Relaxed structures from a DFT study of Sn on Ge's site at the 30° Shockley partial in Ge (Fd-3m)

They can include metastable forms and reference structures, such as a clean host or a free molecule. Learned potentials proposed many of the starting structures, and made any amorphous part.

The defect in the perfect supercell (Ge575Sn, charge -2), relaxed in r2SCAN:
576
Lattice="20.8635 -19.6703 0 20.8635 19.6703 0 0 0 16.0607" pbc="T T T"
Ge 20.865 -17.211 0
Ge 23.181 -16.392 0.001
Ge 16.228 -13.93 0
Ge 23.181 -13.934 0
Ge 18.546 -13.111 0.001
Ge 25.497 -13.115 0.002
Ge 11.592 -10.653 -0.001
Ge 18.546 -10.654 0
Ge 25.496 -10.657 0.001
Ge 13.909 -9.833 0.001
Ge 20.863 -9.834 0.001
Ge 27.812 -9.837 0.002
Ge 13.91 -7.376 -0.001
Ge 20.861 -7.377 -0.001
Ge 27.791 -7.377 0.014
Ge 9.274 -6.555 0.001
Ge 16.227 -6.556 0.001
Ge 23.177 -6.556 0.001
Ge 30.099 -6.558 0.018
Ge 9.275 -4.097 -0.001
Ge 16.228 -4.098 -0.001
Ge 23.181 -4.098 0
Ge 37.091 -4.097 0.001
Ge 4.638 -3.277 0.001
Ge 11.592 -3.277 0.001
Ge 18.546 -3.279 0.001
Ge 25.498 -3.277 0.001
Ge 32.444 -3.242 0.018
Ge 4.638 -0.82 0
Ge 11.593 -0.82 -0.001
Ge 18.547 -0.822 -0.001
Ge 25.501 -0.819 0
Ge 32.447 -0.793 0.013
Ge 39.412 -0.818 0
Ge 0.002 0.001 0.001
Ge 6.955 0 0.001
Ge 13.91 0 0.001
Ge 20.864 0 0.001
Ge 27.818 0.003 0.001
Ge 34.773 0.007 0.002
Ge 6.956 2.458 0
Ge 13.911 2.458 -0.001
Ge 20.866 2.458 -0.001
Ge 27.819 2.46 0
Ge 34.774 2.464 0.001
Ge 9.273 3.277 0.001
Ge 16.229 3.276 0
Ge 23.183 3.279 0.001
Ge 30.135 3.284 0.001
Ge 37.092 3.283 0.002
Ge 9.273 5.735 0
Ge 16.231 5.733 -0.001
Ge 23.184 5.737 -0.001
Ge 30.137 5.741 -0.001
Ge 11.591 6.557 0.001
Ge 18.547 6.556 0.001
Ge 25.501 6.558 0.001
Ge 32.455 6.56 0.001
Ge 11.591 9.015 0.002
Ge 18.55 9.013 0.001
Ge 25.503 9.016 -0.001
Ge 13.923 9.805 0.022
Ge 20.866 9.835 0.001
Ge 27.819 9.838 0.001
Ge 20.869 12.293 0
Ge 27.821 12.295 -0.001
Ge 16.261 13.112 0.022
Ge 23.186 13.114 0
Ge 23.184 15.572 -0.001
Ge 18.546 16.393 0.001
Ge 13.974 12.248 0.106
Ge 19.704 -16.391 2.009
Ge 19.704 -13.933 2.008
Ge 26.659 -13.934 2.007
Ge 15.068 -13.11 2.009
Ge 22.021 -13.113 2.009
Ge 15.069 -10.653 2.007
Ge 22.021 -10.656 2.008
Ge 28.976 -10.656 2.007
Ge 10.432 -9.833 2.008
Ge 17.386 -9.834 2.009
Ge 24.337 -9.835 2.01
Ge 10.434 -7.375 2.006
Ge 17.386 -7.376 2.007
Ge 24.328 -7.378 2.013
Ge 31.296 -7.379 2.006
Ge 12.75 -6.555 2.008
Ge 19.703 -6.557 2.009
Ge 26.639 -6.556 2.018
Ge 33.616 -6.558 2.04
Ge 5.798 -4.097 2.007
Ge 12.752 -4.098 2.007
Ge 19.705 -4.1 2.007
Ge 26.657 -4.097 2.008
Ge 33.617 -4.096 2.006
Ge 8.115 -3.277 2.008
Ge 15.069 -3.278 2.008
Ge 22.022 -3.278 2.009
Ge 28.976 -3.277 2.008
Ge 35.934 -3.275 2.01
Ge 1.162 -0.819 2.008
Ge 8.115 -0.82 2.007
Ge 15.07 -0.82 2.007
Ge 22.024 -0.82 2.007
Ge 28.977 -0.817 2.008
Ge 35.933 -0.817 2.007
Ge 3.479 0.001 2.009
Ge 10.433 0 2.009
Ge 17.388 -0.002 2.008
Ge 24.341 0.001 2.008
Ge 31.288 0.019 2.018
Ge 38.251 0.002 2.009
Ge 3.479 2.459 2.007
Ge 10.433 2.457 2.008
Ge 17.389 2.456 2.007
Ge 24.343 2.458 2.007
Ge 31.293 2.473 2.013
Ge 38.251 2.46 2.007
Ge 5.796 3.279 2.009
Ge 12.751 3.277 2.009
Ge 19.706 3.278 2.008
Ge 26.659 3.28 2.009
Ge 33.613 3.284 2.01
Ge 12.752 5.734 2.008
Ge 19.708 5.735 2.007
Ge 26.661 5.738 2.007
Ge 33.614 5.741 2.008
Ge 15.076 6.539 2.017
Ge 8.113 6.556 2.008
Ge 22.024 6.557 2.008
Ge 28.977 6.56 2.008
Ge 15.08 8.99 2.021
Ge 22.026 9.015 2.007
Ge 28.979 9.018 2.007
Ge 10.43 9.833 2.01
Ge 17.392 9.833 2.011
Ge 24.343 9.836 2.008
Ge 17.415 12.293 2.021
Ge 24.345 12.294 2.007
Ge 19.725 13.114 2.017
Ge 26.662 13.116 2.008
Ge 19.709 15.573 2.008
Ge 22.025 16.394 2.009
Ge 20.865 -17.211 4.015
Ge 23.182 -16.391 4.016
Ge 16.228 -13.932 4.015
Ge 23.182 -13.933 4.015
Ge 18.544 -13.113 4.016
Ge 25.499 -13.113 4.016
Ge 11.592 -10.653 4.015
Ge 18.545 -10.655 4.015
Ge 25.499 -10.655 4.015
Ge 13.909 -9.833 4.016
Ge 20.861 -9.835 4.017
Ge 27.816 -9.835 4.016
Ge 13.909 -7.376 4.015
Ge 20.858 -7.377 4.017
Ge 27.816 -7.377 4.015
Ge 9.275 -6.555 4.015
Ge 16.226 -6.556 4.016
Ge 23.173 -6.556 4.02
Ge 30.135 -6.556 4.015
Ge 9.275 -4.097 4.015
Ge 16.228 -4.098 4.015
Ge 23.181 -4.098 4.015
Ge 30.137 -4.098 4.014
Ge 37.094 -4.098 4.016
Ge 4.639 -3.276 4.016
Ge 11.592 -3.278 4.016
Ge 18.546 -3.28 4.015
Ge 25.498 -3.277 4.017
Ge 32.454 -3.276 4.015
Ge 4.639 -0.819 4.015
Ge 11.593 -0.82 4.015
Ge 18.548 -0.823 4.013
Ge 25.5 -0.819 4.016
Ge 32.455 -0.816 4.015
Ge 39.411 -0.819 4.015
Ge 0.001 0.001 4.016
Ge 6.956 0.001 4.016
Ge 13.91 -0.001 4.016
Ge 20.864 0 4.016
Ge 27.817 0.002 4.017
Ge 34.772 0.003 4.016
Ge 6.956 2.459 4.015
Ge 13.912 2.456 4.015
Ge 20.866 2.457 4.014
Ge 27.819 2.46 4.015
Ge 34.773 2.461 4.015
Ge 9.274 3.279 4.016
Ge 16.232 3.27 4.019
Ge 23.183 3.279 4.015
Ge 30.133 3.288 4.02
Ge 37.09 3.28 4.016
Ge 9.274 5.737 4.015
Ge 16.235 5.724 4.021
Ge 23.185 5.736 4.014
Ge 30.136 5.744 4.017
Ge 11.592 6.556 4.016
Ge 18.549 6.554 4.017
Ge 25.501 6.558 4.016
Ge 32.454 6.56 4.016
Ge 11.593 9.014 4.016
Ge 18.552 9.012 4.016
Ge 25.503 9.016 4.014
Ge 13.912 9.832 4.018
Ge 20.868 9.835 4.017
Ge 27.819 9.839 4.015
Ge 13.913 12.292 4.032
Ge 20.879 12.293 4.021
Ge 27.822 12.296 4.013
Ge 16.232 13.114 4.018
Ge 23.192 13.115 4.019
Ge 23.186 15.573 4.015
Ge 18.548 16.393 4.016
Ge 19.704 -16.391 6.024
Ge 19.705 -13.933 6.022
Ge 26.66 -13.933 6.022
Ge 15.067 -13.112 6.024
Ge 22.022 -13.113 6.024
Ge 15.068 -10.654 6.022
Ge 22.022 -10.655 6.022
Ge 28.978 -10.655 6.022
Ge 10.432 -9.832 6.024
Ge 17.385 -9.834 6.024
Ge 24.339 -9.835 6.024
Ge 10.434 -7.375 6.022
Ge 17.383 -7.377 6.022
Ge 24.339 -7.377 6.022
Ge 31.295 -7.376 6.022
Ge 12.75 -6.555 6.024
Ge 19.698 -6.557 6.024
Ge 26.657 -6.556 6.023
Ge 33.613 -6.556 6.024
Ge 5.799 -4.097 6.022
Ge 12.751 -4.098 6.022
Ge 19.704 -4.099 6.022
Ge 26.659 -4.098 6.022
Ge 33.615 -4.097 6.022
Ge 8.115 -3.277 6.024
Ge 15.068 -3.278 6.024
Ge 22.021 -3.277 6.024
Ge 28.977 -3.277 6.023
Ge 35.932 -3.277 6.024
Ge 1.161 -0.819 6.022
Ge 8.116 -0.819 6.022
Ge 15.07 -0.821 6.022
Ge 22.023 -0.82 6.022
Ge 28.978 -0.819 6.022
Ge 35.933 -0.819 6.022
Ge 3.478 0.001 6.024
Ge 10.433 0.001 6.024
Ge 17.389 -0.006 6.023
Ge 24.339 0.002 6.024
Ge 31.295 0.003 6.023
Ge 38.25 0.001 6.024
Ge 17.392 2.449 6.022
Ge 3.479 2.459 6.022
Ge 10.434 2.458 6.022
Ge 24.342 2.459 6.022
Ge 31.295 2.462 6.022
Ge 38.251 2.459 6.022
Ge 5.796 3.279 6.024
Ge 12.752 3.277 6.024
Ge 19.707 3.276 6.024
Ge 26.658 3.281 6.024
Ge 33.613 3.281 6.024
Ge 12.753 5.735 6.022
Ge 19.71 5.734 6.022
Ge 26.66 5.739 6.022
Ge 33.614 5.739 6.022
Ge 8.114 6.557 6.024
Ge 15.071 6.552 6.024
Ge 22.026 6.556 6.024
Ge 28.975 6.564 6.024
Ge 15.072 9.011 6.022
Ge 22.029 9.013 6.022
Ge 28.978 9.021 6.022
Ge 10.432 9.836 6.024
Ge 17.39 9.834 6.024
Ge 24.345 9.836 6.024
Ge 17.393 12.293 6.022
Ge 24.353 12.294 6.022
Ge 19.711 13.114 6.024
Ge 26.667 13.116 6.023
Ge 19.709 15.572 6.022
Ge 22.025 16.393 6.024
Ge 20.865 -17.211 8.03
Ge 23.182 -16.391 8.031
Ge 16.228 -13.932 8.03
Ge 23.182 -13.933 8.03
Ge 18.544 -13.113 8.031
Ge 25.5 -13.113 8.031
Ge 11.592 -10.653 8.03
Ge 18.545 -10.655 8.03
Ge 25.499 -10.655 8.03
Ge 13.909 -9.833 8.031
Ge 20.861 -9.835 8.031
Ge 27.817 -9.835 8.031
Ge 13.909 -7.376 8.03
Ge 20.858 -7.377 8.028
Ge 27.816 -7.377 8.03
Ge 9.275 -6.555 8.032
Ge 16.225 -6.556 8.032
Ge 23.173 -6.556 8.027
Ge 30.135 -6.556 8.032
Ge 9.275 -4.097 8.03
Ge 16.228 -4.098 8.03
Ge 23.181 -4.098 8.029
Ge 30.137 -4.098 8.03
Ge 37.094 -4.098 8.029
Ge 4.639 -3.276 8.031
Ge 11.592 -3.278 8.031
Ge 18.546 -3.28 8.032
Ge 25.498 -3.277 8.03
Ge 32.454 -3.276 8.032
Ge 4.639 -0.819 8.03
Ge 11.593 -0.82 8.03
Ge 18.547 -0.823 8.031
Ge 25.5 -0.819 8.029
Ge 32.455 -0.816 8.03
Ge 39.411 -0.819 8.03
Ge 0.001 0.001 8.031
Ge 6.956 0.001 8.031
Ge 13.91 -0.001 8.031
Ge 20.864 0 8.032
Ge 27.817 0.002 8.03
Ge 34.772 0.003 8.031
Ge 6.957 2.459 8.03
Ge 13.912 2.456 8.03
Ge 20.866 2.457 8.03
Ge 27.819 2.46 8.029
Ge 34.773 2.461 8.03
Ge 9.274 3.279 8.031
Ge 16.231 3.269 8.028
Ge 23.183 3.279 8.032
Ge 30.133 3.288 8.027
Ge 37.09 3.28 8.031
Ge 9.274 5.737 8.03
Ge 16.235 5.724 8.024
Ge 23.185 5.737 8.031
Ge 30.135 5.744 8.028
Ge 11.592 6.556 8.031
Ge 18.549 6.554 8.03
Ge 25.501 6.558 8.031
Ge 32.454 6.56 8.031
Ge 11.594 9.014 8.029
Ge 18.552 9.012 8.028
Ge 25.503 9.016 8.03
Ge 13.912 9.832 8.03
Ge 20.869 9.835 8.03
Ge 27.819 9.839 8.032
Ge 13.913 12.292 8.013
Ge 20.88 12.293 8.024
Ge 27.822 12.296 8.031
Ge 16.233 13.114 8.03
Ge 23.193 13.115 8.028
Ge 23.186 15.573 8.03
Ge 18.548 16.393 8.031
Ge 19.705 -16.391 10.038
Ge 19.704 -13.933 10.037
Ge 26.66 -13.934 10.037
Ge 15.068 -13.11 10.038
Ge 22.021 -13.113 10.038
Ge 15.069 -10.653 10.037
Ge 22.021 -10.656 10.037
Ge 28.976 -10.656 10.037
Ge 10.432 -9.833 10.039
Ge 17.386 -9.834 10.039
Ge 24.337 -9.835 10.037
Ge 10.434 -7.375 10.038
Ge 17.386 -7.376 10.037
Ge 24.328 -7.378 10.032
Ge 31.296 -7.379 10.038
Ge 12.75 -6.555 10.039
Ge 19.703 -6.557 10.039
Ge 26.64 -6.556 10.029
Ge 33.617 -6.558 10.007
Ge 5.798 -4.097 10.038
Ge 12.751 -4.098 10.038
Ge 19.705 -4.1 10.038
Ge 26.658 -4.097 10.036
Ge 33.617 -4.096 10.038
Ge 8.115 -3.277 10.039
Ge 15.068 -3.278 10.039
Ge 22.022 -3.278 10.039
Ge 28.976 -3.277 10.039
Ge 35.934 -3.275 10.037
Ge 1.163 -0.819 10.037
Ge 8.115 -0.82 10.037
Ge 15.07 -0.82 10.038
Ge 22.024 -0.82 10.038
Ge 28.977 -0.817 10.036
Ge 35.933 -0.817 10.037
Ge 3.479 0.001 10.038
Ge 10.433 0 10.038
Ge 17.387 -0.001 10.039
Ge 24.341 0.001 10.039
Ge 31.289 0.019 10.029
Ge 38.251 0.002 10.039
Ge 3.479 2.459 10.037
Ge 10.434 2.457 10.037
Ge 17.389 2.456 10.038
Ge 24.343 2.459 10.038
Ge 31.292 2.472 10.032
Ge 38.251 2.46 10.037
Ge 5.796 3.279 10.038
Ge 12.751 3.277 10.038
Ge 19.706 3.278 10.039
Ge 26.659 3.28 10.039
Ge 33.613 3.284 10.038
Ge 12.752 5.734 10.037
Ge 19.708 5.735 10.037
Ge 26.661 5.738 10.038
Ge 33.614 5.74 10.037
Ge 15.076 6.538 10.03
Ge 8.114 6.556 10.039
Ge 22.024 6.557 10.039
Ge 28.977 6.56 10.039
Ge 15.081 8.99 10.023
Ge 22.026 9.015 10.037
Ge 28.979 9.018 10.038
Ge 10.43 9.833 10.036
Ge 17.392 9.833 10.036
Ge 24.343 9.836 10.039
Ge 17.416 12.292 10.023
Ge 24.345 12.294 10.038
Ge 19.725 13.114 10.03
Ge 26.661 13.116 10.039
Ge 19.709 15.573 10.037
Ge 22.025 16.394 10.038
Ge 13.975 12.248 11.938
Ge 20.865 -17.211 12.045
Ge 23.182 -16.392 12.046
Ge 16.228 -13.93 12.044
Ge 23.181 -13.934 12.044
Ge 18.546 -13.111 12.046
Ge 25.497 -13.115 12.046
Ge 11.592 -10.653 12.045
Ge 18.546 -10.654 12.045
Ge 25.497 -10.657 12.044
Ge 13.909 -9.833 12.046
Ge 20.863 -9.834 12.046
Ge 27.813 -9.837 12.045
Ge 13.91 -7.376 12.045
Ge 20.861 -7.377 12.045
Ge 27.792 -7.377 12.031
Ge 9.274 -6.555 12.047
Ge 16.227 -6.556 12.046
Ge 23.177 -6.556 12.046
Ge 30.1 -6.558 12.03
Ge 9.275 -4.097 12.045
Ge 16.228 -4.098 12.045
Ge 23.181 -4.098 12.045
Ge 30.135 -4.097 12.047
Ge 37.091 -4.097 12.043
Ge 4.638 -3.277 12.046
Ge 11.592 -3.277 12.046
Ge 18.546 -3.279 12.046
Ge 25.498 -3.277 12.046
Ge 32.444 -3.242 12.03
Ge 4.638 -0.82 12.045
Ge 11.593 -0.82 12.045
Ge 18.547 -0.822 12.045
Ge 25.501 -0.819 12.045
Ge 32.447 -0.793 12.031
Ge 39.412 -0.818 12.045
Ge 0.002 0.001 12.045
Ge 6.955 0 12.046
Ge 13.91 0 12.046
Ge 20.864 0 12.046
Ge 27.818 0.003 12.046
Ge 34.773 0.007 12.045
Ge 6.956 2.458 12.045
Ge 13.911 2.458 12.045
Ge 20.866 2.458 12.045
Ge 27.819 2.46 12.045
Ge 34.774 2.464 12.044
Ge 9.273 3.277 12.046
Ge 16.229 3.276 12.047
Ge 23.183 3.279 12.046
Ge 30.135 3.284 12.046
Ge 37.092 3.283 12.046
Ge 9.273 5.735 12.045
Ge 16.231 5.733 12.045
Ge 23.184 5.737 12.045
Ge 30.137 5.741 12.045
Ge 11.591 6.557 12.046
Ge 18.547 6.556 12.046
Ge 25.501 6.558 12.046
Ge 32.454 6.56 12.046
Ge 11.591 9.015 12.043
Ge 18.55 9.013 12.044
Ge 25.502 9.016 12.045
Ge 13.923 9.805 12.025
Ge 20.866 9.835 12.046
Ge 27.819 9.838 12.046
Ge 20.869 12.293 12.045
Ge 27.821 12.295 12.045
Ge 16.261 13.112 12.025
Ge 23.186 13.115 12.047
Ge 23.184 15.572 12.045
Ge 18.546 16.393 12.046
Ge 19.71 -16.384 14.054
Ge 19.708 -13.928 14.053
Ge 26.651 -13.944 14.053
Ge 15.068 -13.111 14.054
Ge 22.024 -13.111 14.054
Ge 15.069 -10.654 14.053
Ge 22.023 -10.654 14.053
Ge 28.959 -10.679 14.053
Ge 10.432 -9.833 14.054
Ge 17.386 -9.834 14.054
Ge 24.34 -9.834 14.054
Ge 10.434 -7.375 14.053
Ge 17.386 -7.376 14.053
Ge 24.337 -7.376 14.053
Ge 31.169 -7.421 14.053
Ge 12.75 -6.555 14.054
Ge 19.702 -6.556 14.054
Ge 26.652 -6.556 14.054
Sn 33.612 -6.556 14.054
Ge 5.798 -4.097 14.053
Ge 12.752 -4.098 14.053
Ge 19.705 -4.099 14.053
Ge 26.657 -4.098 14.053
Ge 33.614 -3.962 14.053
Ge 8.115 -3.277 14.054
Ge 15.069 -3.278 14.054
Ge 22.022 -3.278 14.054
Ge 28.974 -3.275 14.054
Ge 35.951 -3.243 14.054
Ge 1.16 -0.821 14.053
Ge 8.116 -0.82 14.053
Ge 15.07 -0.82 14.053
Ge 22.024 -0.82 14.053
Ge 28.978 -0.817 14.053
Ge 35.949 -0.794 14.053
Ge 3.476 -0.002 14.054
Ge 10.433 0.001 14.054
Ge 17.388 -0.002 14.054
Ge 24.341 0.001 14.054
Ge 31.294 0.008 14.054
Ge 38.262 0.018 14.054
Ge 3.475 2.454 14.053
Ge 10.434 2.458 14.053
Ge 17.389 2.455 14.053
Ge 24.343 2.459 14.053
Ge 31.295 2.465 14.053
Ge 38.257 2.471 14.053
Ge 5.791 3.272 14.054
Ge 12.751 3.279 14.054
Ge 19.706 3.278 14.054
Ge 26.659 3.28 14.054
Ge 33.614 3.282 14.054
Ge 12.752 5.737 14.053
Ge 19.707 5.736 14.053
Ge 26.661 5.738 14.053
Ge 33.614 5.739 14.053
Ge 8.102 6.54 14.054
Ge 15.07 6.556 14.054
Ge 22.024 6.557 14.054
Ge 28.977 6.561 14.054
Ge 15.073 9.014 14.053
Ge 22.026 9.015 14.053
Ge 28.979 9.018 14.053
Ge 10.406 9.806 14.054
Ge 17.391 9.833 14.054
Ge 24.343 9.836 14.054
Ge 17.39 12.29 14.053
Ge 24.346 12.294 14.053
Ge 19.707 13.113 14.054
Ge 26.662 13.116 14.054
Ge 19.706 15.571 14.053
Ge 22.023 16.392 14.054
Ge 30.135 -4.097 16.058
